Relaxed structures from a DFT study of a vacancy of Al next to a vacancy of As in AlAs (F-43m)

They can include metastable forms, forms that only their symmetry keeps from distorting, and reference structures, such as a clean host or a free molecule. Many lattices were held, and may come from another functional. Learned potentials proposed many of the starting structures, and made any amorphous part.

A supercell with the defect (107 Al and 107 As atoms, charge -2), relaxed in r2SCAN:
214
Lattice="0 0 17.0359 0 17.0361 0 -17.0361 0 0" pbc="T T T"
Al -5.674 0.006 0.006
Al -0.001 0.002 0.011
Al -14.2 2.859 0.007
Al -8.506 2.857 0.009
Al -2.81 2.865 0.029
Al -11.377 5.682 0.007
Al -5.611 5.738 0.021
Al -8.52 8.519 0.011
Al -11.384 11.328 0.028
Al -14.256 14.129 0.021
Al -8.524 14.191 0.006
Al -11.375 17.024 0.009
Al -16.941 5.752 0.096
Al -14.27 8.423 0.096
Al -2.706 8.734 0.131
Al -0.216 11.224 0.132
As -15.62 1.424 1.423
As -9.934 1.416 1.42
As -4.251 1.425 1.42
As -12.789 4.271 1.438
As -7.068 4.293 1.417
As -1.409 4.294 1.431
As -9.942 7.102 1.423
As -4.155 7.164 1.437
As -12.813 9.927 1.431
As -7.09 9.935 1.42
As -15.682 12.673 1.437
As -4.232 12.75 1.405
As -9.943 12.769 1.42
As -12.811 15.586 1.417
As -7.085 15.603 1.418
As -1.417 15.608 1.42
As -15.756 7.238 1.56
Al -2.705 11.223 2.621
Al -2.829 0.001 2.839
Al -11.365 2.847 2.834
Al -17.032 2.872 2.843
Al -5.665 2.852 2.844
Al -8.513 5.688 2.84
Al -14.278 5.76 2.77
Al -11.39 8.514 2.843
Al -5.641 8.519 2.836
Al -8.519 11.347 2.839
Al -11.371 14.183 2.844
Al -5.655 14.173 2.836
Al -0.001 14.159 2.836
Al -14.206 17.031 2.84
Al -8.511 17.029 2.838
Al -2.745 5.751 2.935
Al -14.27 11.263 2.935
As -1.277 7.238 4.116
As -15.756 9.795 4.116
As -4.247 4.271 4.246
As -4.154 9.917 4.192
As -1.399 12.672 4.192
As -12.789 12.765 4.246
As -12.781 1.42 4.258
As -7.091 1.417 4.255
As -1.416 1.425 4.257
As -15.619 4.289 4.257
As -9.938 4.263 4.258
As -12.807 7.101 4.257
As -7.082 7.102 4.255
As -9.943 9.934 4.257
As -7.08 12.763 4.253
As -15.62 15.6 4.255
As -9.935 15.609 4.255
As -4.245 15.598 4.254
Al -0.07 5.76 5.598
Al -2.743 8.421 5.606
Al -14.278 8.588 5.598
Al -16.939 11.261 5.606
Al -5.61 11.333 5.62
Al -2.815 14.128 5.62
Al -8.516 2.842 5.674
Al -14.216 2.86 5.66
Al -2.832 2.858 5.676
Al -11.378 5.698 5.66
Al -5.658 5.679 5.679
Al -8.511 8.519 5.67
Al -11.376 11.35 5.676
Al -14.197 14.176 5.679
Al -8.51 14.184 5.672
Al -11.36 17.034 5.674
Al -5.667 17.028 5.673
Al -0.001 17.03 5.67
As -15.619 1.417 7.095
As -9.935 1.417 7.096
As -4.252 1.419 7.093
As -12.779 4.261 7.092
As -7.094 4.26 7.097
As -1.403 4.274 7.086
As -15.62 7.102 7.071
As -9.935 7.1 7.095
As -4.247 7.111 7.087
As -12.792 9.921 7.086
As -7.068 9.939 7.07
As -1.407 9.925 7.066
As -15.629 12.765 7.088
As -9.937 12.77 7.093
As -4.241 12.759 7.082
As -12.778 15.612 7.097
As -7.094 15.61 7.095
As -1.421 15.586 7.07
Al -11.362 2.844 8.512
Al -5.671 2.841 8.517
Al -0.005 2.848 8.509
Al -14.214 5.696 8.496
Al -8.515 5.682 8.515
Al -2.833 5.68 8.501
Al -17.032 8.513 8.486
Al -11.366 8.523 8.509
Al -5.664 8.513 8.506
Al -8.506 11.35 8.501
Al -2.81 11.328 8.49
Al -14.198 11.351 8.501
Al -17.031 14.182 8.506
Al -11.359 14.189 8.517
Al -5.665 14.183 8.503
Al -14.201 17.033 8.515
Al -8.515 17.033 8.514
Al -2.832 17.024 8.501
As -12.779 1.419 9.939
As -7.096 1.419 9.935
As -1.418 1.416 9.94
As -15.617 4.263 9.939
As -9.937 4.261 9.939
As -4.253 4.264 9.94
As -12.781 7.099 9.939
As -7.093 7.104 9.939
As -1.415 7.1 9.932
As -15.617 9.933 9.932
As -9.934 9.936 9.94
As -4.249 9.937 9.932
As -12.782 12.771 9.94
As -7.095 12.773 9.931
As -1.419 12.767 9.932
As -15.622 15.611 9.939
As -9.938 15.615 9.935
As -4.255 15.613 9.931
Al -5.672 0.003 11.355
Al -14.201 2.841 11.36
Al -8.514 2.842 11.36
Al -2.829 2.857 11.37
Al -11.359 5.683 11.36
Al -5.667 5.686 11.364
Al -0.001 5.688 11.365
Al -14.206 8.518 11.365
Al -8.511 8.518 11.365
Al -2.829 8.518 11.356
Al -11.375 11.347 11.37
Al -5.674 11.35 11.35
Al 0 11.347 11.356
Al -14.204 14.185 11.364
Al -8.521 14.19 11.355
Al -2.832 14.192 11.35
Al -11.361 17.033 11.36
Al 0 17.029 11.365
As -15.62 1.417 12.785
As -9.939 1.42 12.78
As -4.256 1.429 12.78
As -12.778 4.26 12.78
As -7.09 4.262 12.781
As -1.423 4.29 12.811
As -15.622 7.104 12.797
As -9.936 7.102 12.785
As -4.244 7.103 12.791
As -12.808 9.941 12.811
As -7.084 9.937 12.793
As -1.418 9.936 12.786
As -15.621 12.762 12.791
As -9.947 12.774 12.78
As -4.266 12.784 12.767
As -12.781 15.608 12.781
As -7.101 15.619 12.773
As -1.419 15.603 12.793
Al -8.52 0.001 14.203
Al -2.835 0.007 14.201
Al -11.359 2.841 14.205
Al -17.031 2.852 14.212
Al -5.666 2.854 14.211
Al -14.197 5.679 14.217
Al -8.509 5.684 14.208
Al -11.37 8.512 14.212
Al -5.654 8.518 14.22
Al -0.002 8.52 14.233
Al -8.525 11.353 14.201
Al -2.848 11.366 14.19
Al -11.372 14.184 14.211
Al -5.682 14.199 14.194
Al -0.001 14.172 14.22
Al -14.202 17.027 14.208
Al -2.817 5.738 14.266
Al -14.257 11.335 14.266
As -12.784 1.419 15.623
As -7.096 1.425 15.621
As -1.419 1.424 15.624
As -15.631 4.273 15.629
As -9.937 4.266 15.623
As -4.242 4.273 15.633
As -12.791 7.113 15.629
As -7.084 7.106 15.631
As -9.942 9.937 15.624
As -4.232 9.952 15.642
As -1.434 12.75 15.642
As -12.792 12.76 15.633
As -7.106 12.784 15.61
As -15.624 15.602 15.63
As -9.943 15.613 15.622
As -4.266 15.624 15.61
As -1.399 7.165 15.718
As -15.683 9.917 15.718
Al -5.684 11.366 17.028
Al -2.848 14.202 17.027
